Relaxed structures from a DFT study of these cases:
- a single Ru adatom on bare α-Al2O3(0001)
- a 2-atom Ru cluster on bare α-Al2O3(0001)
- a 3-atom Ru cluster on bare α-Al2O3(0001)
- a 4-atom Ru cluster on bare α-Al2O3(0001)
- a 5-atom Ru cluster on bare α-Al2O3(0001)
- a 6-atom Ru cluster on bare α-Al2O3(0001)

They can include metastable forms and reference structures, such as a clean host or a free molecule. Learned potentials proposed many of the starting structures, and made any amorphous part.

A slab (Al56O84Ru5, net moment 4 μB), relaxed in r2SCAN+rVV10 with the first 35 atoms held:
145
Lattice="12.5758 0 0 -6.2879 10.891 0 0 0 25.3" pbc="T T F"
Al 0.001 0 2
Al 8.085 1.556 2
Al 3.594 3.112 2
Al -0.897 4.668 2
Al 7.187 6.224 2
Al 2.696 7.78 2
Al -1.796 9.336 2
O 11.002 0.59 2.137
O 1.299 1.069 2.137
O 3.871 1.453 2.137
O 6.511 2.146 2.137
O 9.383 2.625 2.137
O -0.621 3.009 2.137
O 2.019 3.702 2.137
O 4.892 4.181 2.137
O 7.464 4.565 2.137
O -2.472 5.258 2.137
O 0.401 5.737 2.137
O 2.972 6.121 2.137
O 5.612 6.814 2.137
O -4.091 7.293 2.137
O -1.519 7.677 2.137
O 1.121 8.369 2.137
O 3.994 8.848 2.137
O 6.565 9.233 2.137
O -3.37 9.925 2.137
O -0.498 10.404 2.137
O 2.074 10.789 2.137
Al 5.39 1.038 3.002
Al 0.899 2.593 3.002
Al 8.984 4.149 3.002
Al 4.492 5.705 3.002
Al 0.001 7.261 3.002
Al -4.49 8.817 3.002
Al 3.594 10.373 3.002
Al 2.696 0.521 3.287
Al 10.777 2.074 3.285
Al 6.289 3.628 3.283
Al 1.8 5.183 3.288
Al -2.696 6.744 3.277
Al 5.389 8.299 3.278
Al 0.901 9.858 3.284
O 4.278 0.07 4.277
O 6.794 0.558 4.282
O 9.592 0.925 4.28
O -0.216 1.627 4.294
O 2.297 2.125 4.293
O 5.103 2.486 4.283
O 7.869 3.169 4.278
O 10.383 3.662 4.274
O 0.609 4.065 4.309
O 3.376 4.728 4.29
O 5.885 5.223 4.259
O 8.703 5.598 4.261
O -1.099 6.282 4.287
O 1.399 6.782 4.291
O 4.202 7.158 4.278
O 6.972 7.851 4.257
O -3.075 8.345 4.282
O -0.287 8.712 4.283
O 2.473 9.388 4.29
O 4.989 9.902 4.281
O -4.773 10.277 4.282
Al 7.184 6.221 5.107
Al -0.001 0.009 5.181
Al 8.086 1.553 5.184
Al 3.602 3.109 5.192
Al -0.925 4.651 5.18
Al 2.703 7.766 5.184
Al -1.793 9.361 5.178
Al 0.009 7.268 5.534
Al 5.392 1.042 5.593
Al 0.908 2.603 5.608
Al 8.973 4.128 5.612
Al 4.487 5.687 5.61
Al -4.481 8.838 5.597
Al 3.585 10.386 5.579
O 7.44 4.78 6.42
O -2.272 5.148 6.426
O 5.802 6.71 6.417
O 8.296 7.189 6.402
O 6.56 9.461 6.43
O 8.376 0.094 6.491
O 11.163 0.462 6.518
O 1.118 0.974 6.495
O 3.886 1.657 6.498
O 6.69 2.03 6.48
O 9.202 2.503 6.456
O -0.604 3.24 6.495
O 2.199 3.606 6.508
O 4.722 4.072 6.48
O 2.991 6.342 6.483
O -1.488 7.859 6.488
O 1.269 8.235 6.514
O 3.806 8.753 6.471
O -3.169 9.806 6.476
O -0.683 10.312 6.474
O 0.205 5.754 6.621
Al -2.725 6.725 7.331
Al 5.4 8.301 7.314
Al 2.698 0.499 7.508
Al 10.762 2.092 7.509
Al 6.319 3.624 7.463
Al 0.899 9.863 7.501
Al 1.846 5.185 7.55
Al 7.194 6.219 7.634
Al 8.097 1.593 7.776
Al 3.619 3.127 7.782
Al -0.947 4.646 7.811
Al 2.732 7.753 7.79
Al -1.809 9.335 7.776
Al -6.254 10.867 7.781
Al 0.024 7.213 8.325
O 8.727 5.75 8.453
O 6.828 7.825 8.47
O 6.975 0.457 8.631
O 9.605 1.146 8.648
O -0.392 1.511 8.636
O 2.484 2.006 8.638
O 5.142 2.707 8.642
O 7.716 3.132 8.593
O 10.491 3.567 8.622
O 0.61 4.247 8.648
O 6.08 5.155 8.614
O 4.296 7.321 8.608
O -2.969 8.198 8.595
O -0.278 8.881 8.579
O 2.325 9.293 8.616
O 5.183 9.729 8.648
O -4.745 10.417 8.626
O 3.247 4.649 8.662
O -1.361 6.216 8.668
O 1.612 6.668 8.653
Al 3.607 10.381 8.718
O -2.184 10.852 8.653
Al 5.399 1.042 8.788
Al 0.904 2.588 8.793
Al 4.498 5.67 9.242
Al 8.968 4.149 9.259
Al -4.474 8.835 9.287
Ru 5.809 7.703 10.221
Ru -3.014 6.708 10.316
Ru 6.769 5.649 10.636
Ru 7.87 7.686 11.616
Ru 8.73 4.975 11.695

A slab (Al56O84Ru5), relaxed in r2SCAN+rVV10 with the first 35 atoms held:
145
Lattice="12.5758 0 0 -6.2879 10.891 0 0 0 25.3" pbc="T T F"
Al 0.001 0 2
Al 8.085 1.556 2
Al 3.594 3.112 2
Al -0.897 4.668 2
Al 7.187 6.224 2
Al 2.696 7.78 2
Al -1.796 9.336 2
O 11.002 0.59 2.137
O 1.299 1.069 2.137
O 3.871 1.453 2.137
O 6.511 2.146 2.137
O 9.383 2.625 2.137
O -0.621 3.009 2.137
O 2.019 3.702 2.137
O 4.892 4.181 2.137
O 7.464 4.565 2.137
O -2.472 5.258 2.137
O 0.401 5.737 2.137
O 2.972 6.121 2.137
O 5.612 6.814 2.137
O -4.091 7.293 2.137
O -1.519 7.677 2.137
O 1.121 8.369 2.137
O 3.994 8.848 2.137
O 6.565 9.233 2.137
O -3.37 9.925 2.137
O -0.498 10.404 2.137
O 2.074 10.789 2.137
Al 5.39 1.038 3.002
Al 0.899 2.593 3.002
Al 8.984 4.149 3.002
Al 4.492 5.705 3.002
Al 0.001 7.261 3.002
Al -4.49 8.817 3.002
Al 3.594 10.373 3.002
Al 2.692 0.519 3.286
Al 10.784 2.076 3.278
Al 6.29 3.637 3.279
Al 1.799 5.189 3.286
Al -2.697 6.739 3.285
Al 5.389 8.298 3.288
Al 0.902 9.849 3.283
O 4.285 0.053 4.3
O 6.783 0.563 4.273
O 9.601 0.927 4.261
O -0.197 1.62 4.274
O 2.317 2.113 4.297
O 5.096 2.487 4.284
O 7.854 3.169 4.27
O 10.389 3.679 4.272
O 0.619 4.049 4.28
O 3.376 4.733 4.279
O 5.887 5.229 4.276
O 8.693 5.601 4.284
O -1.111 6.301 4.282
O 1.398 6.795 4.285
O 4.202 7.153 4.277
O 6.972 7.84 4.288
O -3.096 8.332 4.283
O -0.295 8.737 4.308
O 2.477 9.397 4.279
O 4.999 9.889 4.275
O -4.771 10.27 4.286
Al 8.1 1.545 5.128
Al 3.598 3.137 5.194
Al -0.894 4.682 5.165
Al 7.174 6.219 5.188
Al 2.702 7.781 5.184
Al -1.831 9.313 5.192
Al -6.281 10.884 5.171
Al 5.388 1.045 5.522
Al 0.922 2.59 5.585
Al 8.971 4.174 5.604
Al 4.492 5.717 5.59
Al 0.008 7.275 5.598
Al -4.501 8.803 5.6
Al 3.597 10.352 5.611
O 8.354 0.118 6.442
O 11.217 0.488 6.411
O 9.189 2.516 6.385
O -0.601 3.219 6.449
O 1.107 0.987 6.516
O 3.918 1.633 6.524
O 6.643 2.009 6.505
O 2.206 3.584 6.483
O 4.702 4.096 6.478
O 7.448 4.777 6.456
O -2.277 5.144 6.47
O 0.218 5.647 6.481
O 2.98 6.327 6.484
O 5.781 6.7 6.493
O 8.306 7.187 6.493
O -1.495 7.913 6.502
O 1.295 8.273 6.494
O 3.811 8.73 6.457
O 6.577 9.438 6.485
O -3.194 9.802 6.481
O -0.649 10.435 6.617
Al 10.781 2.077 7.269
Al 2.671 0.502 7.522
Al 6.295 3.649 7.493
Al 1.797 5.193 7.479
Al -2.712 6.706 7.513
Al 5.378 8.307 7.495
Al 0.969 9.858 7.533
Al 8.127 1.578 7.672
Al 3.596 3.116 7.795
Al -0.919 4.662 7.754
Al 7.208 6.198 7.779
Al 2.712 7.806 7.772
Al -1.806 9.322 7.813
Al 6.244 10.881 7.773
Al 5.397 1.005 8.235
O 9.703 1.061 8.403
O 2.455 2.009 8.638
O 5.136 2.669 8.586
O 7.731 3.091 8.552
O 10.5 3.506 8.558
O 0.602 4.243 8.615
O 3.188 4.64 8.64
O 6.069 5.108 8.649
O 8.719 5.737 8.624
O -1.293 6.181 8.638
O 1.581 6.679 8.625
O 4.215 7.363 8.642
O 6.787 7.732 8.635
O -2.932 8.209 8.65
O -0.256 8.928 8.649
O 2.346 9.338 8.621
O 5.123 9.789 8.602
O -4.802 10.471 8.644
O -2.208 10.862 8.623
O 7.021 0.535 8.702
O -0.448 1.545 8.684
Al 0.891 2.595 8.837
Al 4.493 5.705 8.765
Al 0.004 7.261 8.771
Al -4.506 8.813 8.797
Al 8.965 4.134 9.248
Al 3.612 10.351 9.25
Ru 10.273 2.021 10.168
Ru 7.88 1.594 10.672
Ru 9.355 0.186 11.677
Ru 8.845 3.358 11.743
Ru 10.428 1.963 12.631

A slab (Al56O84Ru5, net moment 4 μB), relaxed in PBEsol with the first 35 atoms held:
145
Lattice="12.5758 0 0 -6.2879 10.891 0 0 0 25.3" pbc="T T F"
Al 0.001 0 2
Al 8.085 1.556 2
Al 3.594 3.112 2
Al -0.897 4.668 2
Al 7.187 6.224 2
Al 2.696 7.78 2
Al -1.796 9.336 2
O 11.002 0.59 2.137
O 1.299 1.069 2.137
O 3.871 1.453 2.137
O 6.511 2.146 2.137
O 9.383 2.625 2.137
O -0.621 3.009 2.137
O 2.019 3.702 2.137
O 4.892 4.181 2.137
O 7.464 4.565 2.137
O -2.472 5.258 2.137
O 0.401 5.737 2.137
O 2.972 6.121 2.137
O 5.612 6.814 2.137
O -4.091 7.293 2.137
O -1.519 7.677 2.137
O 1.121 8.369 2.137
O 3.994 8.848 2.137
O 6.565 9.233 2.137
O -3.37 9.925 2.137
O -0.498 10.404 2.137
O 2.074 10.789 2.137
Al 5.39 1.038 3.002
Al 0.899 2.593 3.002
Al 8.984 4.149 3.002
Al 4.492 5.705 3.002
Al 0.001 7.261 3.002
Al -4.49 8.817 3.002
Al 3.594 10.373 3.002
Al 2.696 0.521 3.298
Al 10.777 2.074 3.296
Al 6.289 3.628 3.294
Al 1.801 5.183 3.3
Al -2.695 6.744 3.289
Al 5.389 8.299 3.29
Al 0.901 9.858 3.295
O 4.277 0.072 4.287
O 6.794 0.556 4.292
O 9.595 0.926 4.287
O -0.218 1.628 4.303
O 2.297 2.123 4.303
O 5.105 2.486 4.292
O 7.868 3.17 4.288
O 10.383 3.66 4.284
O 0.612 4.064 4.319
O 3.374 4.729 4.3
O 5.883 5.222 4.269
O 8.705 5.598 4.272
O -1.1 6.284 4.295
O 1.398 6.779 4.298
O 4.204 7.158 4.288
O 6.971 7.852 4.268
O -3.078 8.342 4.291
O -0.286 8.714 4.292
O 2.472 9.39 4.297
O 4.989 9.901 4.288
O -4.771 10.278 4.291
Al 7.184 6.22 5.121
Al -0.001 0.008 5.193
Al 8.088 1.554 5.196
Al 3.604 3.109 5.207
Al -0.922 4.652 5.193
Al 2.7 7.767 5.194
Al -1.795 9.36 5.191
Al 5.393 1.04 5.603
Al 0.908 2.603 5.62
Al 8.974 4.128 5.627
Al 4.486 5.688 5.625
Al 0.009 7.268 5.552
Al -4.483 8.836 5.611
Al 3.586 10.386 5.588
O 7.437 4.778 6.439
O -2.269 5.148 6.442
O 5.802 6.708 6.438
O 8.294 7.188 6.425
O 6.559 9.46 6.447
O 8.379 0.091 6.511
O 11.161 0.46 6.537
O 1.119 0.976 6.514
O 3.89 1.655 6.519
O 6.688 2.027 6.499
O 9.204 2.501 6.471
O -0.602 3.237 6.517
O 2.198 3.606 6.532
O 4.723 4.073 6.5
O 2.986 6.343 6.499
O -1.492 7.862 6.503
O 1.271 8.238 6.526
O 3.804 8.757 6.486
O -3.17 9.805 6.493
O -0.683 10.313 6.496
O 0.203 5.751 6.638
Al 5.396 8.303 7.341
Al -2.719 6.727 7.35
Al 2.698 0.498 7.533
Al 10.761 2.092 7.536
Al 6.321 3.622 7.491
Al 0.897 9.859 7.524
Al 1.844 5.189 7.576
Al 7.191 6.216 7.663
Al 8.1 1.587 7.799
Al 3.621 3.133 7.811
Al -0.951 4.65 7.838
Al 2.726 7.754 7.808
Al -1.815 9.329 7.802
Al -6.254 10.865 7.805
Al 0.023 7.213 8.373
O 8.738 5.74 8.474
O 6.813 7.815 8.511
O 7.713 3.123 8.622
O 4.294 7.335 8.626
O -2.977 8.187 8.628
O -0.28 8.885 8.614
O 2.312 9.287 8.648
O 6.982 0.447 8.66
O 9.607 1.151 8.682
O -0.4 1.506 8.665
O 2.493 2.001 8.67
O 5.145 2.716 8.674
O 10.496 3.56 8.656
O 0.61 4.262 8.681
O 3.247 4.655 8.698
O 6.095 5.147 8.665
O -1.373 6.218 8.706
O 1.616 6.666 8.691
O 5.188 9.721 8.675
O -4.743 10.421 8.655
Al 3.606 10.376 8.691
O -2.195 10.844 8.688
Al 5.398 1.039 8.759
Al 0.903 2.59 8.766
Al 8.968 4.13 9.307
Al 4.506 5.687 9.271
Al -4.484 8.839 9.332
Ru -3.104 6.684 10.312
Ru 5.81 7.688 10.254
Ru 6.832 5.632 10.69
Ru 7.837 7.692 11.61
Ru 8.708 4.939 11.724

A slab (Al56O84Ru5, net moment 4 μB), relaxed in rev-vdW-DF2 with the first 35 atoms held:
145
Lattice="12.5758 0 0 -6.2879 10.891 0 0 0 25.3" pbc="T T F"
Al 0.001 0 2
Al 8.085 1.556 2
Al 3.594 3.112 2
Al -0.897 4.668 2
Al 7.187 6.224 2
Al 2.696 7.78 2
Al -1.796 9.336 2
O 11.002 0.59 2.137
O 1.299 1.069 2.137
O 3.871 1.453 2.137
O 6.511 2.146 2.137
O 9.383 2.625 2.137
O -0.621 3.009 2.137
O 2.019 3.702 2.137
O 4.892 4.181 2.137
O 7.464 4.565 2.137
O -2.472 5.258 2.137
O 0.401 5.737 2.137
O 2.972 6.121 2.137
O 5.612 6.814 2.137
O -4.091 7.293 2.137
O -1.519 7.677 2.137
O 1.121 8.369 2.137
O 3.994 8.848 2.137
O 6.565 9.233 2.137
O -3.37 9.925 2.137
O -0.498 10.404 2.137
O 2.074 10.789 2.137
Al 5.39 1.038 3.002
Al 0.899 2.593 3.002
Al 8.984 4.149 3.002
Al 4.492 5.705 3.002
Al 0.001 7.261 3.002
Al -4.49 8.817 3.002
Al 3.594 10.373 3.002
Al 2.696 0.52 3.305
Al 10.779 2.076 3.304
Al 6.289 3.628 3.301
Al 1.799 5.184 3.306
Al -2.692 6.742 3.298
Al 5.389 8.3 3.297
Al 0.899 9.856 3.303
O 4.277 0.067 4.3
O 6.793 0.556 4.303
O 9.595 0.93 4.298
O -0.218 1.623 4.31
O 2.301 2.117 4.311
O 5.104 2.487 4.302
O 7.867 3.172 4.297
O 10.389 3.666 4.298
O 0.617 4.052 4.316
O 3.374 4.728 4.311
O 5.884 5.221 4.281
O 8.704 5.6 4.285
O -1.106 6.288 4.302
O 1.399 6.778 4.306
O 4.202 7.159 4.3
O 6.967 7.849 4.28
O -3.083 8.341 4.299
O -0.282 8.714 4.305
O 2.475 9.396 4.3
O 4.991 9.899 4.298
O -4.773 10.276 4.301
Al 7.182 6.219 5.136
Al -0.002 0.007 5.203
Al 8.087 1.557 5.203
Al 3.601 3.106 5.214
Al -0.899 4.663 5.204
Al 2.691 7.775 5.194
Al -1.792 9.346 5.196
Al 5.391 1.036 5.621
Al 0.905 2.595 5.632
Al 8.983 4.133 5.638
Al 4.481 5.69 5.636
Al 0.011 7.259 5.613
Al -4.485 8.838 5.623
Al 3.587 10.387 5.607
O 8.375 0.094 6.526
O 11.165 0.465 6.55
O 1.12 0.97 6.529
O 3.886 1.654 6.536
O 6.687 2.031 6.513
O 9.204 2.504 6.49
O -0.608 3.217 6.531
O 2.199 3.601 6.538
O 4.725 4.077 6.521
O 7.444 4.779 6.465
O -2.271 5.157 6.473
O 2.975 6.34 6.521
O 5.797 6.706 6.466
O 8.291 7.193 6.454
O -1.509 7.876 6.515
O 1.293 8.256 6.526
O 3.806 8.756 6.502
O 6.557 9.454 6.471
O -3.177 9.81 6.514
O -0.68 10.304 6.521
O 0.208 5.671 6.58
Al -2.714 6.737 7.367
Al 5.39 8.303 7.364
Al 2.693 0.502 7.545
Al 10.766 2.091 7.542
Al 6.318 3.621 7.505
Al 0.898 9.856 7.521
Al 1.817 5.186 7.554
Al 7.195 6.217 7.69
Al 8.096 1.586 7.812
Al 3.613 3.132 7.825
Al -0.935 4.655 7.831
Al 2.708 7.762 7.803
Al -1.818 9.329 7.808
Al -6.261 10.869 7.823
O 8.743 5.746 8.517
O 7.712 3.124 8.644
O 4.277 7.336 8.649
O 6.809 7.811 8.558
O 6.976 0.45 8.684
O 9.603 1.151 8.707
O -0.399 1.506 8.7
O 2.484 2.007 8.697
O 5.137 2.715 8.704
O 10.509 3.567 8.669
O 0.609 4.262 8.709
O 3.231 4.66 8.707
O 6.091 5.152 8.698
O 1.603 6.67 8.723
O -2.972 8.191 8.665
O -0.291 8.911 8.682
O 2.304 9.284 8.683
O 5.175 9.73 8.703
O -4.75 10.425 8.68
O -2.194 10.845 8.711
Al 5.395 1.041 8.849
O -1.353 6.206 8.765
Al 0.013 7.25 8.827
Al 3.594 10.377 8.802
Al 0.897 2.592 8.858
Al 8.979 4.119 9.319
Al 4.492 5.687 9.271
Al -4.484 8.848 9.356
Ru 5.792 7.691 10.316
Ru -3.106 6.687 10.384
Ru 6.821 5.624 10.757
Ru 7.826 7.732 11.669
Ru 8.71 4.889 11.762

A slab (Al56O84Ru5), relaxed in PBEsol with the first 35 atoms held:
145
Lattice="12.5758 0 0 -6.2879 10.891 0 0 0 25.3" pbc="T T F"
Al 0.001 0 2
Al 8.085 1.556 2
Al 3.594 3.112 2
Al -0.897 4.668 2
Al 7.187 6.224 2
Al 2.696 7.78 2
Al -1.796 9.336 2
O 11.002 0.59 2.137
O 1.299 1.069 2.137
O 3.871 1.453 2.137
O 6.511 2.146 2.137
O 9.383 2.625 2.137
O -0.621 3.009 2.137
O 2.019 3.702 2.137
O 4.892 4.181 2.137
O 7.464 4.565 2.137
O -2.472 5.258 2.137
O 0.401 5.737 2.137
O 2.972 6.121 2.137
O 5.612 6.814 2.137
O -4.091 7.293 2.137
O -1.519 7.677 2.137
O 1.121 8.369 2.137
O 3.994 8.848 2.137
O 6.565 9.233 2.137
O -3.37 9.925 2.137
O -0.498 10.404 2.137
O 2.074 10.789 2.137
Al 5.39 1.038 3.002
Al 0.899 2.593 3.002
Al 8.984 4.149 3.002
Al 4.492 5.705 3.002
Al 0.001 7.261 3.002
Al -4.49 8.817 3.002
Al 3.594 10.373 3.002
Al 2.692 0.519 3.297
Al 10.784 2.076 3.29
Al 6.29 3.637 3.291
Al 1.799 5.189 3.298
Al -2.697 6.739 3.297
Al 5.389 8.298 3.299
Al 0.902 9.849 3.295
O 4.282 0.054 4.308
O 6.781 0.561 4.281
O 9.603 0.925 4.271
O -0.197 1.622 4.283
O 2.316 2.111 4.306
O 5.097 2.489 4.293
O 7.852 3.17 4.279
O 10.389 3.677 4.281
O 0.621 4.051 4.29
O 3.374 4.734 4.288
O 5.886 5.228 4.284
O 8.695 5.601 4.293
O -1.111 6.303 4.292
O 1.399 6.793 4.296
O 4.204 7.153 4.286
O 6.971 7.84 4.298
O -3.095 8.33 4.294
O -0.293 8.737 4.319
O 2.475 9.397 4.289
O 4.999 9.886 4.283
O -4.768 10.27 4.296
Al 8.099 1.544 5.141
Al 3.597 3.137 5.208
Al -0.896 4.683 5.179
Al 7.174 6.218 5.202
Al 2.704 7.782 5.199
Al -1.829 9.315 5.207
Al -6.282 10.883 5.182
Al 5.387 1.045 5.534
Al 0.922 2.59 5.598
Al 8.97 4.174 5.619
Al 4.492 5.717 5.6
Al 0.01 7.274 5.609
Al -4.5 8.801 5.614
Al 3.595 10.354 5.626
O 11.222 0.487 6.423
O 9.188 2.516 6.399
O 8.348 0.117 6.459
O 1.106 0.99 6.54
O 3.916 1.632 6.54
O 6.639 2.008 6.526
O -0.598 3.22 6.469
O 2.204 3.584 6.501
O 4.701 4.099 6.498
O 7.445 4.777 6.47
O -2.276 5.141 6.488
O 0.218 5.651 6.505
O 2.984 6.325 6.506
O 5.778 6.698 6.515
O 8.309 7.186 6.514
O -1.491 7.908 6.526
O 1.293 8.272 6.519
O 3.81 8.73 6.474
O 6.58 9.436 6.505
O -3.194 9.802 6.502
O -0.65 10.434 6.634
Al 10.782 2.078 7.29
Al 2.672 0.502 7.549
Al 6.292 3.65 7.516
Al 1.797 5.192 7.507
Al -2.711 6.702 7.542
Al 5.379 8.306 7.522
Al 0.971 9.861 7.563
Al 8.128 1.581 7.702
Al 3.594 3.115 7.821
Al -0.924 4.658 7.784
Al 7.211 6.191 7.808
Al 2.714 7.81 7.802
Al -1.805 9.324 7.841
Al 6.242 10.88 7.799
Al 5.395 1.01 8.247
O 9.712 1.053 8.406
O 5.135 2.675 8.619
O 7.722 3.094 8.578
O 10.504 3.491 8.596
O 0.602 4.25 8.648
O 5.13 9.781 8.633
O 7.02 0.533 8.741
O -0.463 1.538 8.725
O 2.461 2.002 8.673
O 3.176 4.635 8.673
O 6.074 5.101 8.683
Al 4.492 5.705 8.732
O 8.723 5.734 8.658
O -1.302 6.176 8.672
O 1.591 6.674 8.658
Al 0.005 7.262 8.732
O 4.218 7.373 8.678
O 6.78 7.724 8.668
O -2.924 8.202 8.684
O -0.253 8.941 8.682
O 2.344 9.341 8.662
O -4.801 10.479 8.677
O -2.211 10.864 8.656
Al 0.887 2.591 8.828
Al -4.506 8.811 8.783
Al 8.967 4.125 9.293
Al 3.621 10.356 9.291
Ru 10.233 1.981 10.189
Ru 7.872 1.54 10.686
Ru 9.353 0.167 11.711
Ru 8.782 3.312 11.751
Ru 10.356 1.967 12.658

A slab (Al56O84Ru5), relaxed in rev-vdW-DF2 with the first 35 atoms held:
145
Lattice="12.5758 0 0 -6.2879 10.891 0 0 0 25.3" pbc="T T F"
Al 0.001 0 2
Al 8.085 1.556 2
Al 3.594 3.112 2
Al -0.897 4.668 2
Al 7.187 6.224 2
Al 2.696 7.78 2
Al -1.796 9.336 2
O 11.002 0.59 2.137
O 1.299 1.069 2.137
O 3.871 1.453 2.137
O 6.511 2.146 2.137
O 9.383 2.625 2.137
O -0.621 3.009 2.137
O 2.019 3.702 2.137
O 4.892 4.181 2.137
O 7.464 4.565 2.137
O -2.472 5.258 2.137
O 0.401 5.737 2.137
O 2.972 6.121 2.137
O 5.612 6.814 2.137
O -4.091 7.293 2.137
O -1.519 7.677 2.137
O 1.121 8.369 2.137
O 3.994 8.848 2.137
O 6.565 9.233 2.137
O -3.37 9.925 2.137
O -0.498 10.404 2.137
O 2.074 10.789 2.137
Al 5.39 1.038 3.002
Al 0.899 2.593 3.002
Al 8.984 4.149 3.002
Al 4.492 5.705 3.002
Al 0.001 7.261 3.002
Al -4.49 8.817 3.002
Al 3.594 10.373 3.002
Al 2.692 0.519 3.306
Al 10.784 2.076 3.297
Al 6.29 3.637 3.299
Al 1.799 5.189 3.306
Al -2.697 6.739 3.304
Al 5.389 8.297 3.307
Al 0.902 9.849 3.303
O 4.281 0.054 4.319
O 6.783 0.559 4.293
O 9.602 0.928 4.28
O -0.199 1.621 4.293
O 2.317 2.111 4.316
O 5.098 2.489 4.303
O 7.853 3.171 4.288
O 10.39 3.677 4.29
O 0.621 4.05 4.299
O 3.374 4.734 4.298
O 5.888 5.228 4.294
O 8.694 5.602 4.303
O -1.113 6.302 4.302
O 1.398 6.792 4.305
O 4.204 7.155 4.297
O 6.97 7.841 4.306
O -3.095 8.33 4.302
O -0.293 8.738 4.329
O 2.475 9.397 4.298
O 4.999 9.887 4.293
O -4.768 10.271 4.304
Al 8.098 1.546 5.154
Al 3.599 3.137 5.217
Al -0.894 4.682 5.189
Al 7.174 6.22 5.213
Al 2.701 7.78 5.209
Al -1.83 9.315 5.216
Al -6.281 10.883 5.194
Al 5.387 1.043 5.559
Al 0.923 2.59 5.616
Al 8.971 4.175 5.631
Al 4.492 5.717 5.623
Al 0.008 7.274 5.632
Al -4.5 8.802 5.632
Al 3.596 10.353 5.639
O 11.218 0.489 6.446
O 9.19 2.517 6.42
O 8.351 0.116 6.48
O 6.645 2.013 6.543
O -0.601 3.218 6.486
O 2.206 3.588 6.52
O 4.704 4.094 6.514
O 7.446 4.776 6.492
O -2.278 5.144 6.508
O 0.22 5.644 6.52
O 2.977 6.326 6.522
O 5.783 6.704 6.53
O 8.31 7.185 6.529
O -1.499 7.907 6.54
O 1.296 8.275 6.533
O 3.813 8.73 6.495
O 6.576 9.436 6.52
O -3.193 9.805 6.518
O 1.107 0.985 6.554
O 3.91 1.632 6.559
O -0.648 10.425 6.655
Al 10.78 2.079 7.31
Al 6.294 3.65 7.534
Al 1.796 5.193 7.522
Al 5.381 8.306 7.537
Al 2.67 0.501 7.561
Al -2.711 6.706 7.556
Al 0.97 9.856 7.577
Al 8.126 1.581 7.723
Al 3.593 3.118 7.837
Al -0.919 4.659 7.802
Al 7.209 6.197 7.826
Al 2.713 7.805 7.82
Al 6.245 10.88 7.818
Al -1.805 9.319 7.856
Al 5.395 1.006 8.331
O 9.706 1.055 8.447
O 5.133 2.678 8.649
O 7.728 3.094 8.612
O 10.501 3.498 8.619
O 2.458 2.006 8.699
O 0.602 4.246 8.679
O 3.182 4.638 8.703
O 6.073 5.106 8.712
O 8.721 5.74 8.682
O -1.297 6.176 8.702
O 1.585 6.676 8.689
O 4.217 7.366 8.706
O 6.785 7.728 8.698
O -2.927 8.206 8.713
O -0.256 8.933 8.714
O 2.345 9.336 8.688
O 5.13 9.782 8.659
O -4.802 10.476 8.706
O -2.216 10.856 8.687
O 7.027 0.528 8.768
O -0.452 1.54 8.753
Al 0.891 2.595 8.928
Al 4.493 5.704 8.854
Al 0.004 7.26 8.859
Al -4.505 8.813 8.883
Al 8.968 4.134 9.322
Al 3.62 10.348 9.322
Ru 10.265 1.989 10.23
Ru 7.883 1.556 10.767
Ru 9.383 0.163 11.771
Ru 8.832 3.341 11.816
Ru 10.424 1.973 12.714
